Relaxed structures from a DFT study of these cases:
- Sc in place of one Mo atom 1.1 Å below the Si-terminated tetragonal MoSi2(112) surface
- Sc in place of one Mo atom 3.1 Å below the Si-terminated tetragonal MoSi2(112) surface
- Sc in place of one Mo atom 5.0 Å below the Si-terminated tetragonal MoSi2(112) surface

They can include metastable forms, forms that only their symmetry keeps from distorting, and reference structures, such as a clean host or a free molecule. Many lattices were held, and may come from another functional. Learned potentials proposed many of the starting structures, and made any amorphous part.

A slab (19 Mo, 1 Sc and 48 Si atoms), relaxed in rev-vdW-DF2 with the first 20 atoms held:
68
Lattice="9.0932 0 0 -4.5466 9.0856 0 0 0 24" pbc="T T F"
Si 2.273 3.452 5.5
Si 6.82 3.452 5.5
Si -2.273 7.995 5.5
Si 2.273 7.995 5.5
Si 0 2.289 6.172
Si 4.546 2.289 6.172
Si 0 6.832 6.172
Si 4.546 6.832 6.172
Mo 2.273 1.168 6.82
Mo 6.82 1.168 6.82
Mo -2.273 5.711 6.82
Mo 2.273 5.711 6.82
Si 0 0.047 7.468
Si 4.546 0.047 7.468
Si 0 4.59 7.468
Si 4.546 4.59 7.468
Si 2.273 3.426 8.141
Si 6.82 3.426 8.141
Si -2.273 7.969 8.141
Si 2.273 7.969 8.141
Mo 0.003 2.297 8.791
Mo 4.544 2.296 8.791
Mo 0 6.835 8.791
Mo 4.547 6.835 8.791
Si 2.273 1.157 9.4
Si 6.82 1.167 9.402
Si -2.273 5.705 9.416
Si 2.273 5.706 9.395
Si -0.001 0.007 10.089
Si 4.549 0.007 10.089
Si -0.004 4.553 10.106
Si 4.553 4.553 10.105
Mo 2.273 7.965 10.727
Mo 2.273 3.425 10.753
Mo 6.82 3.427 10.753
Mo -2.274 7.962 10.755
Si -0.008 2.304 11.427
Si 4.554 2.306 11.43
Si -0.008 6.845 11.425
Si 4.556 6.845 11.428
Si 2.274 1.123 12.047
Si 6.817 1.159 12.08
Si -2.273 5.684 12.124
Si 2.274 5.689 12.05
Mo 0.006 0.019 12.695
Mo 4.539 0.018 12.692
Mo -0.002 4.558 12.733
Mo 4.549 4.561 12.731
Si 2.272 3.403 13.279
Si 2.278 7.94 13.278
Si 6.819 3.455 13.37
Si -2.282 7.941 13.403
Si 0.044 6.807 14.13
Si -0.019 2.283 14.189
Si 4.556 2.281 14.185
Si 4.504 6.814 14.15
Mo 2.27 1.124 14.59
Mo 6.814 1.067 14.618
Mo 2.277 5.662 14.581
Sc -2.267 5.702 15.092
Si -0.054 9.045 15.265
Si 4.545 9.07 15.268
Si 0.099 4.529 15.389
Si 4.455 4.528 15.381
Si 2.28 3.333 15.715
Si 6.797 3.173 15.849
Si 2.198 7.856 15.754
Si -2.351 8.201 16.089

A slab (19 Mo, 1 Sc and 48 Si atoms), relaxed in rev-vdW-DF2 with the first 20 atoms held:
68
Lattice="9.0932 0 0 -4.5466 9.0856 0 0 0 24" pbc="T T F"
Si 2.273 3.452 5.5
Si 6.82 3.452 5.5
Si -2.273 7.995 5.5
Si 2.273 7.995 5.5
Si 0 2.289 6.172
Si 4.546 2.289 6.172
Si 0 6.832 6.172
Si 4.546 6.832 6.172
Mo 2.273 1.168 6.82
Mo 6.82 1.168 6.82
Mo -2.273 5.711 6.82
Mo 2.273 5.711 6.82
Si 0 0.047 7.468
Si 4.546 0.047 7.468
Si 0 4.59 7.468
Si 4.546 4.59 7.468
Si 2.273 3.426 8.141
Si 6.82 3.426 8.141
Si -2.273 7.969 8.141
Si 2.273 7.969 8.141
Mo 0.003 2.297 8.792
Mo 4.544 2.296 8.791
Mo 0 6.835 8.791
Mo 4.547 6.835 8.791
Si 2.273 1.157 9.4
Si 6.82 1.167 9.402
Si -2.273 5.705 9.416
Si 2.273 5.706 9.395
Si -0.001 0.006 10.089
Si 4.549 0.007 10.088
Si -0.005 4.553 10.107
Si 4.553 4.553 10.104
Mo 2.273 7.966 10.726
Mo 2.272 3.425 10.753
Mo 6.82 3.427 10.753
Mo -2.274 7.962 10.755
Si -0.01 2.305 11.431
Si 4.553 2.304 11.426
Si -0.011 6.845 11.426
Si 4.555 6.845 11.427
Si 2.271 1.122 12.047
Si 6.821 1.158 12.08
Si -2.275 5.684 12.125
Si 2.275 5.689 12.051
Mo 0.007 0.018 12.694
Mo 4.539 0.019 12.691
Mo -0.004 4.563 12.736
Mo 4.547 4.557 12.729
Si 2.269 3.403 13.278
Si 2.269 7.94 13.279
Si 6.824 3.455 13.37
Si -2.271 7.941 13.403
Si 0.05 6.813 14.137
Si 4.508 6.808 14.141
Si -0.019 2.284 14.196
Si 4.557 2.281 14.178
Mo 2.272 1.123 14.589
Mo 6.817 1.066 14.618
Mo 2.274 5.661 14.581
Sc -2.266 5.702 15.093
Si -4.512 9.062 15.268
Si -0.019 9.051 15.262
Si 0.091 4.524 15.394
Si 4.447 4.529 15.378
Si 2.26 3.333 15.713
Si 6.757 3.172 15.849
Si 2.347 7.855 15.755
Si -2.256 8.203 16.09

A slab (19 Mo, 1 Sc and 48 Si atoms), relaxed in rev-vdW-DF2 with the first 20 atoms held:
68
Lattice="9.0932 0 0 -4.5466 9.0856 0 0 0 24" pbc="T T F"
Si 2.273 3.452 5.5
Si 6.82 3.452 5.5
Si -2.273 7.995 5.5
Si 2.273 7.995 5.5
Si 0 2.289 6.172
Si 4.546 2.289 6.172
Si 0 6.832 6.172
Si 4.546 6.832 6.172
Mo 2.273 1.168 6.82
Mo 6.82 1.168 6.82
Mo -2.273 5.711 6.82
Mo 2.273 5.711 6.82
Si 0 0.047 7.468
Si 4.546 0.047 7.468
Si 0 4.59 7.468
Si 4.546 4.59 7.468
Si 2.273 3.426 8.141
Si 6.82 3.426 8.141
Si -2.273 7.969 8.141
Si 2.273 7.969 8.141
Mo 0 2.292 8.795
Mo 4.546 2.287 8.792
Mo 0.001 6.841 8.819
Mo 4.546 6.837 8.787
Si 2.269 1.159 9.401
Si 6.823 1.159 9.401
Si -2.28 5.702 9.403
Si 2.278 5.703 9.406
Si 0.001 0.008 10.122
Si 4.545 0.009 10.093
Si -0.001 4.539 10.108
Si 4.544 4.551 10.093
Mo 2.276 3.421 10.741
Mo 6.812 3.421 10.741
Mo -2.303 7.965 10.78
Mo 2.301 7.967 10.776
Si -0.003 2.314 11.439
Si 4.546 2.288 11.412
Si 0.001 6.828 11.439
Si 4.545 6.83 11.413
Si 2.313 1.15 12.063
Si 6.784 1.151 12.066
Si -2.277 5.652 12.08
Si 2.272 5.656 12.085
Mo 0.001 4.549 12.714
Mo 4.547 4.518 12.685
Mo 0.002 9.079 12.674
Sc 0.003 0.038 13.01
Si 2.239 3.385 13.333
Si 6.847 3.377 13.345
Si -2.097 7.903 13.336
Si 2.09 7.905 13.33
Si 4.553 6.611 14.029
Si 4.543 2.305 14.186
Si -0.024 6.817 14.229
Si -0.005 2.303 14.475
Mo 2.348 1.118 14.603
Mo 6.744 1.118 14.599
Mo -2.282 5.616 14.642
Mo 2.248 5.642 14.684
Si 4.503 0.057 15.329
Si -0.024 4.542 15.299
Si 4.537 4.51 15.323
Si 3.422 8.151 15.492
Si -3.086 7.991 15.591
Si 2.314 3.299 15.82
Si 6.764 3.31 15.851
Si 1.251 7.412 16.442

A slab (19 Mo, 1 Sc and 48 Si atoms), relaxed in rev-vdW-DF2 with the first 20 atoms held:
68
Lattice="9.0932 0 0 -4.5466 9.0856 0 0 0 24" pbc="T T F"
Si 2.273 3.452 5.5
Si 6.82 3.452 5.5
Si -2.273 7.995 5.5
Si 2.273 7.995 5.5
Si 0 2.289 6.172
Si 4.546 2.289 6.172
Si 0 6.832 6.172
Si 4.546 6.832 6.172
Mo 2.273 1.168 6.82
Mo 6.82 1.168 6.82
Mo -2.273 5.711 6.82
Mo 2.273 5.711 6.82
Si 0 0.047 7.468
Si 4.546 0.047 7.468
Si 0 4.59 7.468
Si 4.546 4.59 7.468
Si 2.273 3.426 8.141
Si 6.82 3.426 8.141
Si -2.273 7.969 8.141
Si 2.273 7.969 8.141
Mo -0.001 2.294 8.798
Mo 4.546 2.29 8.794
Mo 0.001 6.842 8.823
Mo 4.546 6.837 8.791
Si 2.271 1.158 9.4
Si 6.822 1.159 9.399
Si -2.279 5.702 9.403
Si 2.278 5.702 9.402
Si 0.001 0.006 10.126
Si 4.547 0.01 10.1
Si 0 4.542 10.103
Si 4.547 4.548 10.093
Mo 2.276 3.416 10.747
Mo 6.815 3.416 10.747
Mo -2.298 7.968 10.777
Mo 2.298 7.969 10.776
Si -0.001 2.313 11.437
Si 4.545 2.281 11.411
Si 4.546 6.824 11.408
Si -0.002 6.839 11.452
Si 2.291 1.147 12.072
Si 6.8 1.147 12.074
Si -2.271 5.657 12.08
Si 2.267 5.657 12.078
Mo 4.546 0.024 12.692
Mo 4.546 4.517 12.684
Mo -0.002 4.55 12.7
Sc 4.545 9.076 13.012
Si 2.27 3.391 13.343
Si 6.82 3.392 13.342
Si -2.045 7.89 13.317
Si 2.041 7.887 13.314
Si 4.546 6.615 14
Si 4.544 2.278 14.212
Si 0 2.395 14.223
Si -0.002 6.859 14.483
Mo 2.281 1.121 14.62
Mo 6.807 1.122 14.626
Mo 2.277 5.614 14.641
Mo -2.279 5.613 14.653
Si 0.003 4.53 15.321
Si 4.542 4.494 15.308
Si 4.543 0.049 15.364
Si -3.037 7.893 15.548
Si 3.028 7.891 15.542
Si 2.323 3.339 15.881
Si 6.768 3.339 15.877
Si 0 0.652 16.009

A slab (19 Mo, 1 Sc and 48 Si atoms), relaxed in rev-vdW-DF2 with the first 20 atoms held:
68
Lattice="9.0932 0 0 -4.5466 9.0856 0 0 0 24" pbc="T T F"
Si 2.273 3.452 5.5
Si 6.82 3.452 5.5
Si -2.273 7.995 5.5
Si 2.273 7.995 5.5
Si 0 2.289 6.172
Si 4.546 2.289 6.172
Si 0 6.832 6.172
Si 4.546 6.832 6.172
Mo 2.273 1.168 6.82
Mo 6.82 1.168 6.82
Mo -2.273 5.711 6.82
Mo 2.273 5.711 6.82
Si 0 0.047 7.468
Si 4.546 0.047 7.468
Si 0 4.59 7.468
Si 4.546 4.59 7.468
Si 2.273 3.426 8.141
Si 6.82 3.426 8.141
Si -2.273 7.969 8.141
Si 2.273 7.969 8.141
Mo 0.003 2.294 8.802
Mo 4.543 2.294 8.802
Mo 0.01 6.831 8.828
Mo 4.539 6.83 8.828
Si 2.273 1.162 9.405
Si 6.819 1.178 9.395
Si -2.273 5.695 9.428
Si 2.274 5.651 9.37
Si 0.058 0.017 10.101
Si 4.49 0.019 10.102
Si 0.004 4.538 10.121
Si 4.542 4.538 10.12
Mo 2.272 3.404 10.759
Mo 6.818 3.415 10.77
Mo -2.274 7.948 10.761
Sc 2.274 7.949 10.789
Si -0.005 2.284 11.451
Si 4.55 2.285 11.451
Si -0.056 6.804 11.478
Si 4.607 6.803 11.476
Si 2.272 1.117 12.083
Si -2.273 5.651 12.113
Si 6.818 1.169 12.163
Si 2.272 5.641 12.153
Mo -0.006 4.524 12.748
Mo 4.55 4.524 12.749
Mo 0.011 9.076 12.716
Mo 4.529 9.073 12.716
Si 2.273 3.373 13.335
Si -2.271 7.905 13.34
Si 6.82 3.384 13.361
Si 2.273 7.921 13.438
Si 4.54 2.272 14.247
Si -0.015 2.27 14.253
Si -0.015 6.79 14.274
Si 4.54 6.79 14.276
Mo 2.269 1.067 14.634
Mo 6.815 1.096 14.69
Mo -2.276 5.622 14.672
Mo 2.27 5.598 14.7
Si -0.036 9.062 15.332
Si 4.502 9.06 15.337
Si -0.033 4.51 15.361
Si 4.513 4.509 15.362
Si 2.143 3.274 15.843
Si 6.682 3.309 15.872
Si -2.444 7.843 15.853
Si 2.095 7.834 15.897
